Relaxed point defects in TiSi11N16 (Pm)

Each is one defect in a periodic cell, named by the atoms that it adds and removes. Nearby atoms may have rearranged, and its site needn't be the most stable one. Unless it was free, the lattice is the bulk crystal's, which may come from another functional.

Si in place of one N atom (N63Si45Ti4, charge -3), loosely relaxed in r2SCAN:
112
Lattice="3.84 5.8509 -6.6107 3.84 -5.8509 -6.6107 -11.6 0 -6.6107" pbc="T T T"
Si -3.684 -0.001 -17.167
N -3.762 -0.02 -15.479
N -0.997 0.003 -15.356
N 3.784 0.007 -15.428
Ti -5.559 -2.833 -14.813
Si 2.196 0.007 -14.744
Ti -5.599 0.133 -14.658
Ti -5.677 2.698 -14.686
Si -2.449 -2.928 -14.412
Si -2.47 -0.004 -14.395
Si 5.177 0.004 -14.389
Si -2.491 2.927 -14.398
N -2.401 -1.479 -13.434
Si -7.414 1.386 -13.45
N -2.405 1.463 -13.429
N 2.361 0.011 -13.018
N -5.237 -2.929 -12.906
N -5.021 2.964 -12.856
N -4.985 -0.048 -12.823
Si 2.375 -1.46 -12.091
Si -5.147 1.465 -12.053
Si -5.27 -4.39 -12.023
Si -5.207 -1.485 -11.986
Si 2.407 1.464 -12.046
Si -5.213 4.4 -12.006
Si -2.278 -4.388 -11.707
Si -2.262 -1.469 -11.702
Si 5.397 -1.459 -11.68
Si -2.248 1.464 -11.702
Si 5.417 1.464 -11.679
Si -2.264 4.393 -11.706
N -1.418 -2.935 -11.251
N -1.415 -0.007 -11.253
N -1.413 2.934 -11.257
N 6.269 -0.002 -11.24
N -6.716 1.461 -11.195
N -6.744 -4.387 -11.099
N -6.719 -1.474 -11.109
N 0.962 -1.469 -11.069
N 3.761 -1.465 -11.082
N 0.959 1.464 -11.075
N -6.721 4.395 -11.124
N -3.856 -4.392 -10.986
N 3.808 1.465 -11.031
N -3.822 4.433 -10.954
N -3.814 -1.519 -10.94
N -3.797 1.469 -10.944
Si -7.512 -0.013 -10.619
Si -7.511 2.937 -10.62
Si -7.529 -2.926 -10.545
Si 0.166 -2.93 -10.544
Si 0.172 -0.001 -10.541
Si 0.173 2.931 -10.542
Si 3.462 -1.433 -9.369
Si -4.066 -4.386 -9.271
Si -4.038 1.463 -9.262
Si 3.598 1.485 -9.254
Si -4.049 4.4 -9.258
Si -4.049 -1.476 -9.247
N 2.58 0.014 -8.97
N 2.556 2.941 -8.987
N -7.637 -2.917 -8.858
N 2.66 -2.921 -8.881
N -7.582 0.023 -8.916
N -7.58 2.905 -8.918
N -0.055 -2.924 -8.815
N -4.828 0 -8.757
N -0.078 -0.011 -8.824
N -4.827 2.926 -8.759
N -0.086 2.941 -8.826
N -4.85 -2.928 -8.745
N 4.996 -1.403 -8.708
N -2.465 -4.385 -8.582
N -10.393 1.464 -8.619
N -2.465 1.462 -8.553
N -2.467 4.395 -8.555
N -2.466 -1.468 -8.546
Ti -9.405 -0.086 -8.211
Si -1.641 -2.929 -8.129
Si -1.649 0 -8.129
Si -1.654 2.927 -8.132
Si 1.339 -2.918 -7.776
Si -6.292 0.003 -7.802
Si 1.32 0.009 -7.793
Si 1.312 2.93 -7.798
N 1.387 -4.383 -6.819
N 1.382 -1.452 -6.819
N -6.251 -1.448 -6.827
N -6.264 1.463 -6.831
N 1.22 1.47 -6.831
N 1.379 4.389 -6.823
N -1.476 -2.933 -6.403
N -1.495 0.001 -6.407
N -1.501 2.927 -6.409
N -9.079 0.003 -6.306
Si -1.462 -1.462 -5.475
Si -1.439 1.465 -5.466
Si 1.556 -1.462 -5.064
Si 1.573 1.465 -5.098
N 2.425 -2.921 -4.623
N -5.261 0.009 -4.642
N 2.388 -0.003 -4.553
N 2.397 2.932 -4.573
N -2.88 -1.452 -4.463
N -0.077 -1.454 -4.463
N -2.861 1.464 -4.445
N -0.055 1.467 -4.438
Si -3.676 0.007 -3.936
Si -0.376 -1.478 -2.748
Si -0.331 1.469 -2.725
N -1.18 0.011 -2.269
N 1.154 -1.532 -2.066

Si in place of one N atom (N63Si45Ti4, charge +2, atomic moments summing to 0.9 μB), loosely relaxed in r2SCAN:
112
Lattice="3.84 5.8509 -6.6107 3.84 -5.8509 -6.6107 -11.6 0 -6.6107" pbc="T T T"
Si -3.725 -0.011 -17.187
N -3.835 -0.008 -15.467
N -1.025 -0.044 -15.411
N -6.549 -1.228 -15.281
N -6.603 4.176 -15.038
Ti -5.533 -2.747 -14.807
Si 2.231 -0.039 -14.759
Ti -5.621 0.317 -14.839
Si -2.432 -2.976 -14.398
Si -2.456 -0.063 -14.408
Si 5.192 -0.004 -14.393
Si -2.287 2.777 -14.432
Si -7.006 2.773 -13.964
N -2.447 -1.514 -13.456
N -2.4 1.387 -13.439
N -5.306 0.021 -12.955
N 2.387 -0.03 -13.033
N -5.276 -2.938 -12.933
N -5.383 2.925 -12.912
Si 2.381 -1.495 -12.095
Si 2.39 1.432 -12.09
Si -5.248 -4.417 -12.049
Si -5.265 -1.463 -12.039
Si -5.262 1.423 -11.967
Si -5.314 4.392 -11.898
Si -2.252 -4.439 -11.727
Si -2.26 -1.507 -11.721
Si 5.392 -1.465 -11.686
Si -2.249 1.405 -11.701
Si 5.414 1.464 -11.72
Si -2.284 4.327 -11.695
N -1.426 -2.975 -11.278
N -1.424 -0.051 -11.25
N -1.42 2.884 -11.282
N -6.736 -4.445 -11.154
N 6.241 0.007 -11.206
N -6.742 -1.482 -11.109
N 0.975 -1.498 -11.069
N 3.777 -1.479 -11.062
N 0.977 1.426 -11.074
N 3.808 1.46 -11.064
N -3.848 -4.454 -11.033
N -3.858 -1.478 -11.027
N -6.739 1.423 -11.04
N -3.85 1.443 -11
N -3.871 4.342 -10.985
N -6.785 4.366 -11.049
Si -7.516 -2.976 -10.662
Si 0.166 -2.958 -10.558
Si -7.55 -0.044 -10.575
Si 0.176 -0.037 -10.554
Si -7.563 2.885 -10.563
Si 0.18 2.888 -10.562
Si 3.481 -1.417 -9.36
Si 3.542 1.442 -9.357
Si -4.009 -4.46 -9.311
Si -4.015 -1.495 -9.312
Si -4.038 1.428 -9.272
Si -4.041 4.345 -9.249
N -7.499 -3.081 -8.93
N 2.662 -2.872 -8.87
N 2.671 0.03 -8.857
N -7.613 2.854 -8.86
N 2.683 2.912 -8.866
N -4.753 -2.978 -8.793
N -0.052 -2.948 -8.832
N -7.69 -0.148 -8.828
N -4.854 -0.051 -8.791
N -0.041 -0.021 -8.828
N -4.838 2.881 -8.766
N -0.045 2.896 -8.834
N -0.022 5.816 -8.838
N -2.436 -4.44 -8.614
N -2.45 -1.495 -8.606
N -2.456 1.423 -8.598
N -2.448 4.357 -8.601
Si -1.635 -2.963 -8.153
Si -1.626 -0.038 -8.153
Ti -9.618 0.107 -8.233
Si -1.634 2.889 -8.153
Ti -8.404 -1.916 -7.852
Si 1.318 -2.912 -7.783
Si -6.265 -0.033 -7.807
Si 1.324 0.007 -7.773
Si 1.311 2.913 -7.767
N -6.39 -1.567 -6.878
N 1.406 -4.386 -6.839
N 1.395 -1.454 -6.813
N -6.284 1.403 -6.849
N 1.394 1.459 -6.805
N 1.417 4.383 -6.821
N -1.457 -2.957 -6.422
N -9.137 -0.079 -6.36
N -1.471 -0.038 -6.425
N -1.478 2.896 -6.431
Si -1.44 -1.495 -5.481
Si -1.472 1.431 -5.502
Si 1.576 -1.477 -5.087
Si 1.539 1.464 -5.067
N -5.258 -0.067 -4.697
N 2.436 -2.937 -4.628
N 2.399 2.921 -4.574
N 2.38 -0.006 -4.528
N -2.863 1.426 -4.451
N -0.085 1.451 -4.469
N -2.841 -1.502 -4.444
N -0.032 -1.48 -4.436
Si -3.665 -0.044 -3.956
Si -0.352 -1.476 -2.756
Si -0.404 1.527 -2.786
N -1.088 0.01 -2.224
N 1.159 1.673 -2.101

Si in place of one N atom (N63Si45Ti4, charge +4, atomic moments summing to 0.7 μB), loosely relaxed in r2SCAN:
112
Lattice="3.84 5.8509 -6.6107 3.84 -5.8509 -6.6107 -11.6 0 -6.6107" pbc="T T T"
Si -3.662 0.056 -17.299
N -3.583 0.163 -15.551
N -3.85 -2.75 -15.441
N -0.877 0.047 -15.42
N -6.585 -1.265 -15.058
Ti -5.76 -3.059 -14.866
Si 2.199 0.022 -14.809
Ti -5.566 2.659 -14.812
Ti -4.503 -0.948 -14.515
Si -2.409 -2.892 -14.424
Si 5.158 -0.016 -14.369
Si -2.215 0.151 -14.419
Si -2.416 2.991 -14.411
Si -6.761 0.271 -14.221
N -2.548 -1.35 -13.497
N -2.364 1.54 -13.44
N 2.331 0.007 -13.068
N -5.301 -2.85 -13.003
N -5.284 2.911 -12.961
N -5.442 0.004 -12.927
Si 2.433 1.485 -12.232
Si -5.242 -4.358 -12.067
Si 2.387 -1.444 -12.094
Si -5.261 1.502 -11.97
Si -5.247 4.396 -12.039
Si -5.33 -1.474 -11.924
Si -2.241 -4.339 -11.738
Si -2.271 -1.401 -11.698
Si 5.402 -1.444 -11.656
Si -2.232 1.518 -11.703
Si 5.404 1.456 -11.68
Si -2.228 4.429 -11.732
N -1.406 -2.856 -11.309
N -1.37 0.05 -11.294
N -1.369 2.955 -11.26
N -6.737 -4.326 -11.177
N 6.262 0.014 -11.189
N -3.841 -4.32 -11.058
N -6.791 -1.443 -11.06
N -6.753 1.505 -11.066
N 3.757 1.455 -11.095
N -6.74 4.409 -11.127
N -3.872 -1.404 -11.021
N 1.013 -1.432 -11.025
N 3.782 -1.426 -11.03
N -3.835 1.472 -11.017
N -3.831 4.387 -11.045
N 1.187 1.479 -10.857
Si -7.558 -2.916 -10.574
Si 0.179 -2.895 -10.556
Si -7.56 0.036 -10.556
Si -7.547 2.976 -10.584
Si 0.177 -0.014 -10.505
Si 0.179 3 -10.49
Si 2.742 1.471 -9.747
Si 3.477 -1.456 -9.35
Si -3.995 -4.316 -9.341
Si -4.045 -1.416 -9.281
Si -4.039 1.492 -9.285
Si -4.002 4.409 -9.334
N -7.642 -2.914 -8.851
N -7.613 0.086 -8.854
N -0.041 -5.838 -8.821
N -4.849 -2.886 -8.825
N -0.014 -2.885 -8.827
N 2.755 -2.936 -8.797
N -4.844 0.043 -8.795
N -0.042 0.027 -8.791
N 2.687 0.021 -8.789
N -0.045 2.936 -8.783
N 2.631 2.889 -8.83
N -4.856 2.975 -8.816
N -10.394 -1.698 -8.655
N -2.422 -4.339 -8.65
N -2.448 -1.423 -8.636
N -2.462 1.496 -8.599
N -2.441 4.4 -8.63
Si -1.618 -2.879 -8.192
Ti -9.369 -0.183 -8.195
Si -1.654 0.033 -8.14
Si -1.645 2.951 -8.138
Si 1.346 -2.929 -7.756
Si -6.258 0.051 -7.791
Si 1.284 -0.007 -7.683
Si 1.299 2.931 -7.701
N -6.255 -1.412 -6.851
N -6.266 1.526 -6.859
N 1.375 -4.394 -6.802
N 1.411 -1.476 -6.776
N 1.392 1.465 -6.757
N 1.39 4.388 -6.77
N -1.504 -2.885 -6.455
N -1.48 0.021 -6.42
N -1.478 2.95 -6.413
N -9.108 0.01 -6.332
Si -1.467 -1.433 -5.477
Si -1.473 1.485 -5.484
Si 1.543 -1.475 -5.03
Si 1.529 1.457 -5.019
N -5.251 0.049 -4.666
N 2.394 -0.004 -4.553
N 2.378 -2.949 -4.53
N 2.359 2.935 -4.472
N -0.081 -1.482 -4.431
N -2.855 -1.43 -4.432
N -2.856 1.495 -4.43
N -0.095 1.464 -4.439
Si -3.667 0.036 -3.935
Si -0.421 1.394 -2.759
Si -0.367 -1.526 -2.728
N -1.166 -0.064 -2.218
N 1.155 1.267 -2.079

Si in place of one N atom (N63Si45Ti4, charge -2, atomic moments summing to 0.8 μB), loosely relaxed in r2SCAN:
112
Lattice="3.84 5.8509 -6.6107 3.84 -5.8509 -6.6107 -11.6 0 -6.6107" pbc="T T T"
Si -3.676 0.001 -17.181
N -3.73 -0.001 -15.489
N -0.984 0.005 -15.356
Ti -5.549 -2.895 -14.797
Si 2.196 0.014 -14.745
Ti -5.72 2.669 -14.717
Ti -5.509 0.006 -14.636
Si -2.442 -2.921 -14.399
Si -2.437 0.002 -14.39
Si 5.17 0.014 -14.392
Si -2.5 2.922 -14.396
Si -7.36 1.227 -13.642
N -2.407 -1.469 -13.428
N -2.415 1.462 -13.424
N 2.371 0.015 -13.018
N -5.24 -2.931 -12.898
N -5.103 2.948 -12.877
N -5.031 -0.051 -12.794
Si 2.383 -1.453 -12.088
Si 2.402 1.471 -12.054
Si -5.266 -4.395 -12.014
Si -5.217 -1.501 -11.953
Si -5.165 1.472 -12.017
Si -5.222 4.392 -12.009
Si -2.279 -4.385 -11.702
Si -2.262 -1.466 -11.692
Si 5.412 -1.456 -11.691
Si -2.246 1.469 -11.695
Si 5.421 1.468 -11.688
Si -2.264 4.394 -11.706
N -1.416 2.939 -11.254
N -1.421 -2.932 -11.247
N -1.421 -0.003 -11.245
N 6.275 0.003 -11.233
N -6.744 -4.384 -11.103
N -6.725 -1.478 -11.084
N 0.97 -1.46 -11.066
N 3.781 -1.459 -11.082
N -6.705 1.459 -11.138
N 0.958 1.469 -11.08
N -6.723 4.392 -11.119
N -3.859 -4.394 -10.982
N 3.812 1.477 -11.042
N -3.833 4.417 -10.966
N -3.817 -1.517 -10.931
N -3.803 1.48 -10.944
Si -7.515 -0.009 -10.604
Si -7.508 2.933 -10.606
Si -7.538 -2.931 -10.542
Si 0.167 -2.92 -10.546
Si 0.172 0.008 -10.546
Si 0.177 2.937 -10.542
Si 3.48 -1.431 -9.372
Si -4.06 -4.38 -9.266
Si -4.043 1.466 -9.254
Si 3.547 1.533 -9.293
Si -4.046 4.399 -9.262
Si -4.051 -1.472 -9.234
N 2.607 0.022 -8.957
N 2.517 2.977 -9.021
N 2.67 -2.91 -8.875
N -7.6 0.013 -8.895
N -7.591 2.917 -8.898
N -0.058 -5.839 -8.823
N -7.671 -2.943 -8.849
N -0.05 -2.915 -8.817
N -4.838 0.004 -8.754
N -0.068 0.001 -8.824
N -4.833 2.931 -8.757
N -0.092 2.941 -8.826
N -4.865 -2.926 -8.749
N 5.024 -1.457 -8.705
N -2.463 -4.374 -8.579
N -10.393 1.426 -8.632
N -2.469 1.466 -8.551
N -2.468 4.4 -8.559
N -2.465 -1.46 -8.541
Ti -9.401 -0.109 -8.202
Si -1.635 -2.921 -8.127
Si -1.643 0.007 -8.129
Si -1.659 2.933 -8.131
Si 1.34 -2.91 -7.777
Si -6.292 0.003 -7.788
Si 1.325 0.016 -7.794
Si 1.299 2.944 -7.804
N 1.392 -4.375 -6.822
N -6.273 -1.454 -6.827
N 1.395 -1.444 -6.822
N -6.274 1.467 -6.827
N 1.295 1.481 -6.829
N 1.389 4.398 -6.828
N -1.464 -2.922 -6.402
N -1.479 0.013 -6.407
N -1.49 2.934 -6.409
N -9.087 -0.001 -6.31
Si -1.459 -1.45 -5.475
Si -1.449 1.474 -5.466
Si 1.562 -1.455 -5.072
Si 1.562 1.47 -5.086
N 2.42 -2.919 -4.612
N -5.268 0.011 -4.643
N 2.398 0.006 -4.564
N 2.426 2.925 -4.613
N -2.883 -1.443 -4.472
N -0.065 -1.434 -4.463
N -2.866 1.471 -4.448
N -0.056 1.481 -4.441
Si -3.68 0.011 -3.943
Si -0.396 -1.456 -2.76
Si -0.341 1.478 -2.731
N -1.185 0.027 -2.271
N 1.123 -1.558 -2.028
